Relaxed structures from a DFT study of the aqueous equilibrium [TiF3(H2O)3] + F⁻ ⇌ [TiF4(H2O)2]⁻ + H2O

They can include metastable forms and fragments. Learned potentials proposed many of the starting structures.

A dissolved species (4 F, 4 H, 2 O and 1 Ti atoms, charge -1, doublet), relaxed in B3LYP-D4 in a continuum of water:
11
pbc="F F F"
Ti -0.326 -0.548 -0.432
F 1.167 -0.409 -1.596
F -1.704 -0.603 -1.803
F -0.218 -2.488 -0.258
F -1.478 -0.327 1.065
O 1.286 -0.29 1.177
O -0.423 1.706 -0.624
H 0.974 -0.504 2.071
H 2.085 -0.828 1.053
H -1.31 2.073 -0.767
H -0.052 2.217 0.113

A dissolved species (4 F, 2 H, 1 O and 1 Ti atoms, charge -1, doublet), relaxed in B3LYP-D4 in a continuum of water:
8
pbc="F F F"
Ti -0.529 0.367 -0.416
F -0.243 -1.148 -1.549
F -1.992 1.118 -1.444
F -1.622 -0.058 1.045
F 0.637 1.781 -0.823
O 1.179 -0.479 0.738
H 1.349 -0.135 1.63
H 1.221 -1.446 0.819

A dissolved species (4 F, 4 H, 2 O and 1 Ti atoms, charge -1, doublet), relaxed in B3LYP-D4 in a continuum of water:
11
pbc="F F F"
Ti -0.867 -0.185 -0.256
F -1.097 -0.052 1.622
F 0.001 -0.179 -1.942
F -2.375 0.933 -0.765
F -1.859 -1.84 -0.507
O 0.958 -1.444 0.346
O 0.369 1.728 0.052
H 1.717 -1.342 -0.251
H 1.171 1.773 -0.494
H 1.305 -1.248 1.231
H 0.676 1.857 0.963

A dissolved species (4 F, 4 H, 2 O and 1 Ti atoms, charge -1, doublet), relaxed in B3LYP-D4 in a continuum of water:
11
pbc="F F F"
Ti 0.635 -0.386 -0.547
F -0.839 -1.543 -0.849
F 1.973 -1.77 -0.264
F 1.123 -0.13 -2.413
F 1.645 1.057 0.155
O -0.97 1.238 -0.805
O -0.008 -0.65 1.643
H -0.851 2.012 -0.232
H -1.872 0.928 -0.626
H 0.105 0.141 2.194
H -0.941 -0.896 1.744

A dissolved species (4 F, 4 H, 2 O and 1 Ti atoms, charge -1, doublet), relaxed in B3LYP-D4 in a continuum of water:
11
pbc="F F F"
Ti -0.102 -0.735 -0.203
F 0.165 -1.793 -1.812
F -1.906 -0.239 -0.537
F 1.713 -0.679 0.359
F -0.566 -2.27 0.909
O -0.375 0.673 1.589
O 0.415 1.076 -1.46
H -1.291 0.74 1.902
H 0.145 0.44 2.375
H 0.718 1.859 -0.974
H 1.084 0.929 -2.149

A dissolved species (4 F, 2 H, 1 O and 1 Ti atoms, charge -1, doublet), relaxed in B3LYP-D4 in a continuum of water:
8
pbc="F F F"
Ti -0.617 0.152 -0.431
F -0.515 -1.683 -0.806
F -1.474 1.147 0.904
F 0.737 1.114 -1.381
F -2.032 0.455 -1.722
O 1.016 -0.143 1.052
H 1.92 -0.164 0.698
H 0.965 -0.877 1.685

A dissolved species (4 F, 4 H, 2 O and 1 Ti atoms, charge -1, doublet), relaxed in B3LYP-D4 in a continuum of water:
11
pbc="F F F"
Ti -0.759 -0.104 0.392
F -1.565 0.958 1.808
F -2.103 -1.515 0.483
F -1.577 0.789 -1.07
F 0.498 -1.026 1.484
O 0.288 -1.268 -1.287
O 0.817 1.514 0.243
H 1.66 1.247 -0.157
H 1.034 -1.802 -0.971
H 0.65 -0.729 -2.008
H 1.058 1.937 1.084

A dissolved species (4 F, 4 H, 2 O and 1 Ti atoms, charge -1, doublet), relaxed in B3LYP-D4 in a continuum of water:
11
pbc="F F F"
Ti 0.174 0.011 0.903
F 0.907 -1.302 2.138
F -1.611 -0.636 0.904
F 1.834 0.648 0.243
F -0.064 1.352 2.293
O 0.415 -1.528 -0.785
O -0.669 1.516 -0.609
H -0.401 -1.708 -1.278
H -0.111 1.653 -1.391
H -1.54 1.271 -0.959
H 1.067 -1.276 -1.459

A dissolved species with 12 outer waters (4 F, 28 H, 14 O and 1 Ti atoms, charge -1, doublet), relaxed in B3LYP-D4 in a continuum of water:
47
pbc="F F F"
Ti -1.223 0.194 0.148
F -1.108 0.775 1.992
F -1.132 -0.199 -1.711
F -2.911 1.194 -0.111
F -2.162 -1.5 0.576
O 0.629 -0.887 0.329
O -0.048 2.065 -0.243
H 1.447 -0.48 -0.056
H 0.372 2.075 -1.139
H 0.88 -1.377 1.151
H 0.716 2.15 0.375
O 2.222 2.085 1.347
H 1.981 1.543 2.143
H 2.653 2.886 1.681
O -2.947 2.685 -2.288
H -2.797 3.595 -1.991
H -2.934 2.14 -1.459
O 1.114 -2.152 2.679
H 0.169 -2.416 2.852
H 1.637 -2.967 2.704
O 2.748 0.397 -0.792
H 2.277 0.849 -1.522
H 2.752 1.059 -0.066
O -1.143 -3.777 -0.608
H -0.258 -3.573 -0.981
H -1.461 -2.938 -0.216
O -1.038 1.97 -4.122
H -1.733 2.239 -3.467
H -1.079 2.637 -4.823
O 1.229 0.574 3.371
H 1.394 -0.384 3.247
H 0.343 0.692 2.966
O -2.265 -0.218 4.246
H -1.695 0.047 4.984
H -1.883 0.231 3.461
O -1.53 -2.601 2.965
H -1.803 -1.868 3.561
H -1.795 -2.272 2.075
O 1.242 1.961 -2.67
H 1.727 2.775 -2.87
H 0.451 1.967 -3.273
O 0.793 -1.132 -3.29
H 0.071 -0.762 -2.73
H 1.445 -0.416 -3.334
O 1.411 -3.324 -1.755
H 1.972 -3.019 -1.026
H 1.269 -2.519 -2.312

A dissolved species with 12 outer waters (4 F, 28 H, 14 O and 1 Ti atoms, charge -1, doublet), relaxed in B3LYP-D4 in a continuum of water:
47
pbc="F F F"
Ti -0.974 -1.178 0.237
F -1.434 -1.504 2.057
F -0.247 -0.711 -1.454
F -2.647 -0.126 -0.08
F -1.809 -2.823 -0.447
O 0.846 -2.323 0.741
O 0.138 0.699 0.867
H 1.611 -2.229 0.112
H 1.019 0.736 0.409
H 1.204 -2.06 1.628
H 0.333 0.779 1.836
O -2.397 1.955 -1.793
H -2.536 1.135 -1.266
H -1.93 2.539 -1.158
O 2.911 -1.924 -0.976
H 2.404 -2.126 -1.797
H 2.854 -0.946 -0.879
O -0.608 1.531 -3.789
H -1.282 1.678 -3.072
H -0.855 2.143 -4.498
O 1.097 -2.424 -3.043
H 0.577 -1.718 -2.601
H 0.673 -3.245 -2.699
O -0.313 -4.516 -1.83
H -0.878 -3.92 -1.277
H 0.247 -4.988 -1.195
O 1.754 -1.582 3.203
H 2.716 -1.467 3.238
H 1.38 -0.691 3.398
O 2.476 0.791 -0.504
H 2.273 1.26 -1.359
H 3.196 1.295 -0.095
O 1.904 1.984 -2.854
H 2.021 2.946 -2.826
H 0.979 1.846 -3.187
O -1.064 3.125 0.365
H -0.544 2.302 0.539
H -0.443 3.861 0.464
O -3.231 1.851 1.681
H -2.565 2.5 1.377
H -3.105 1.103 1.052
O -2.136 0.431 3.796
H -1.965 -0.376 3.261
H -2.556 1.035 3.136
O 0.508 0.863 3.55
H 0.856 1.671 3.956
H -0.46 0.817 3.779
